Relaxed structures from a DFT study of these cases:
- an O vacancy with added N near the interface of amorphous SiO2 on amorphous InGaZnO4
- an O vacancy near the interface of amorphous SiO2 on amorphous InGaZnO4

They can include metastable forms and reference structures, such as a clean host or a free molecule. Learned potentials proposed many of the starting structures, and made any amorphous part.

A periodic cell (Ga20In20O150Si35Zn20), relaxed in r2SCAN:
245
Lattice="11 0 0 0 11 0 0 0 26.3236" pbc="T T T"
O 7.694 10.101 0.25
Si 9.372 10.078 0.157
O 4.607 10.354 0.301
O 6.749 1.91 0.358
Zn 8.791 2.13 0.466
Zn 0.653 5.684 0.485
O 1.742 7.405 0.515
O 9.943 0.565 0.555
Ga 6.234 0.194 0.71
O 2.041 2.478 0.666
O 4.674 3.719 0.667
O 1.836 10.349 0.684
O 9.805 6.121 0.835
In 5.578 5.84 1.08
O 10.09 9.014 1.129
O 6.995 7.367 1.173
In 0.847 0.993 1.606
Ga 0.993 8.74 1.7
Zn 2.983 3.858 1.94
O 9.17 3.222 1.965
O 1.181 4.85 2.23
In 8.97 7.329 2.229
O 6.018 0.025 2.497
Zn 4.49 9.7 2.622
O 4.349 5.564 2.718
O 2.686 8.719 2.744
Ga 10.527 3.99 2.968
O 0.605 2.353 3.221
O 0.106 7.899 3.152
O 0.503 10.611 3.216
O 3.346 0.255 3.285
Zn 8.097 2.652 3.438
O 9.888 5.665 3.647
Zn 3.73 7.226 3.643
O 3.482 3.045 3.716
O 6.245 3.024 3.71
O 8.222 8.674 3.724
Zn 0.854 6.21 3.802
Zn 7.281 10.335 3.829
In 4.916 1.429 3.873
Ga 5.471 4.689 3.968
O 6.958 5.794 4.049
Ga 2.124 10.088 3.958
O 5.125 8.502 4.178
O 8.405 0.895 4.323
In 10.468 0.976 4.648
Ga 1.92 2.698 4.574
O 9.692 3.296 4.705
O 2.412 6.614 4.898
Zn 6.835 7.581 4.897
In 10.006 8.538 4.895
O 5.963 0.085 5.201
In 8.561 5.116 5.276
O 1.355 1.301 5.637
O 1.341 4.167 5.572
O 4.678 4.942 5.603
O 2.456 9.524 5.673
Zn 4.904 9.485 5.914
O 8.654 7.171 5.96
O 10.427 10.289 5.988
Ga 2.849 5.188 6.123
In 7.356 1.429 6.206
O 0.225 7.405 6.195
O 7.242 3.641 6.486
Ga 1.962 7.899 6.503
Zn 10.711 3.578 6.574
O 6.143 8.019 6.847
O 9.433 1.963 7
Ga 5.309 3.837 6.976
O 5.387 1.973 7.078
In 1.487 10.816 7.173
O 9.465 5 7.326
O 3.029 6.618 7.39
O 3.397 3.919 7.475
Ga 9.915 6.967 7.473
O 4.406 10.008 7.712
Zn 9.589 10.427 7.769
Zn 5.082 6.721 7.942
O 7.557 10.91 7.856
Ga 4.392 0.781 7.995
Ga 7.278 8.904 7.989
O 1.664 8.897 8.222
O 8.897 2.312 8.341
Ga 7.853 4.048 8.317
O 5.951 4.954 8.339
O 9.084 8.527 8.312
O 2.641 1.213 8.406
O 0.087 0.198 8.709
Ga 2.387 3.041 8.656
O 0.559 3.422 8.707
O 0.19 6.478 8.84
Ga 6.959 0.921 9.398
Zn 10.491 1.852 9.443
In 2.202 7.065 9.398
Ga 10.626 4.898 9.511
O 4.354 7.496 9.574
O 6.873 2.816 9.662
O 5.109 0.612 9.762
O 8.777 4.828 9.817
O 6.777 8.966 9.756
In 4.712 9.465 9.907
Zn 0.958 9.677 9.982
Zn 5.259 3.989 10.072
O 3.382 3.093 10.285
O 3.122 5.697 10.723
O 7.832 0.422 10.911
In 8.491 9.293 10.93
O 2.886 10.12 10.861
In 3.212 1.134 11.04
O 6.101 5.58 10.979
O 10.403 10.131 11.047
O 0.349 4.899 11.245
O 1.376 8.029 11.159
O 9.854 2.256 11.278
Ga 7.91 5.662 11.257
Ga 4.62 6.591 11.38
Zn 2.232 4.239 11.519
In 7.771 2.411 11.7
O 8.912 7.155 11.672
O 1.317 1.568 11.935
Ga 10.683 0.692 12.002
O 4.737 8.381 12.078
O 5.728 2.447 12.244
In 0.203 6.82 12.373
Zn 10.333 3.806 12.53
O 7.926 4.341 12.578
In 2.688 8.876 12.775
O 7.589 9.322 12.854
O 3.614 1.141 13.114
O 4.515 5.603 13.16
Si 5.16 1.496 13.505
O 2.352 4.134 13.472
O 2.167 6.818 13.474
Ga 5.772 9.079 13.524
O 9.931 10.944 13.539
O 5.925 0.057 13.556
Zn 8.524 7.764 13.613
Zn 7.906 0.065 13.664
O 10.273 5.438 13.666
O 10.406 8.276 13.724
In 6.064 4.182 13.788
O 1.358 10.089 13.816
O 8.218 1.954 13.954
In 1.894 2.069 13.996
O 10.801 2.574 13.99
Si 3.071 5.548 13.959
Si 10.844 9.75 14.227
O 6.649 7.649 14.455
O 4.116 9.15 14.529
O 5.259 2.504 14.73
Si 9.462 2.414 14.915
Si 9.791 5.341 15.201
O 8.674 6.525 15.446
O 9.129 3.897 15.503
O 6.391 5.176 15.501
O 3.364 5.575 15.548
Si 7.018 6.609 15.656
O 10.378 9.856 15.789
O 2.127 1.979 15.97
O 0.076 5.58 16.135
Si 4.106 9.639 16.089
O 9.779 1.421 16.152
O 5.424 10.558 16.272
O 2.787 10.464 16.497
O 7.925 10.689 16.532
Si 9.532 10.907 16.677
Si 2.506 0.95 17.122
O 4.416 3.687 17.071
Si 3.591 5.054 17.063
O 6.682 7.254 17.095
O 4.289 8.417 17.119
Si 6.537 0.134 17.273
O 6.35 1.736 17.414
Si 0.59 5.444 17.646
O 2.103 4.881 17.708
Si 4.993 2.475 17.94
Si 5.292 7.429 17.911
O 3.823 1.361 17.995
O 4.451 6.059 18.01
O 1.308 0.866 18.2
O 9.965 10.693 18.21
O 0.541 6.937 18.285
O 10.588 4.48 18.473
O 6.46 10.493 18.764
Si 10.974 0.646 19.047
O 10.126 2 19.272
O 5.367 3.039 19.42
O 5.771 8.025 19.354
O 2.581 8.032 19.598
Si 10.375 3.509 19.741
Si 1.119 7.34 19.725
Si 5.854 9.558 19.929
O 4.31 9.894 20.303
O 3.171 4.086 20.425
O 0.36 0.005 20.469
O 0.148 8.384 20.491
O 9.107 4.016 20.627
O 1.28 6.007 20.614
O 0.703 3.478 20.66
Si 4.742 3.83 20.662
O 5.399 5.304 20.867
Si 3.331 8.738 20.854
Si 1.793 4.563 21.093
Si 0.638 9.686 21.339
O 6.649 9.739 21.321
O 4.077 7.573 21.717
O 2.196 9.476 21.736
O 4.942 2.961 22.014
Si 5.089 6.356 22.058
Si 8.825 3.936 22.213
O 7.519 3.049 22.537
O 6.512 6.987 22.451
O 1.966 4.674 22.694
O 10.866 9.825 22.731
Si 6.767 10.366 22.831
O 6.074 0.827 22.936
O 10.168 3.375 22.917
O 8.617 5.425 22.852
O 8.929 8.074 22.853
Si 6.095 2.432 23.009
O 8.365 10.646 23.015
Si 7.931 6.856 23.175
O 4.451 5.477 23.29
Si 9.45 9.521 23.393
Si 3.004 4.998 23.875
O 6.212 9.409 23.998
O 5.745 2.92 24.521
Si 10.605 3.395 24.477
O 0.752 2.268 24.709
O 2.523 6.287 24.741
O 3.021 3.628 24.769
O 7.705 6.828 24.787
O 9.68 9.557 24.986
O 2.964 0.862 25.135
O 0.007 4.844 25.093
O 2.949 9.033 25.095
O 9.162 3.138 25.224
Si 2.241 2.329 25.374
In 8.787 5.226 25.698
Si 2.947 7.514 25.717
In 6.474 8.345 25.713
Si 3.093 10.434 25.934
Si 5.937 3.24 26.096
O 4.508 7.262 26.197
O 6.907 4.543 26.317
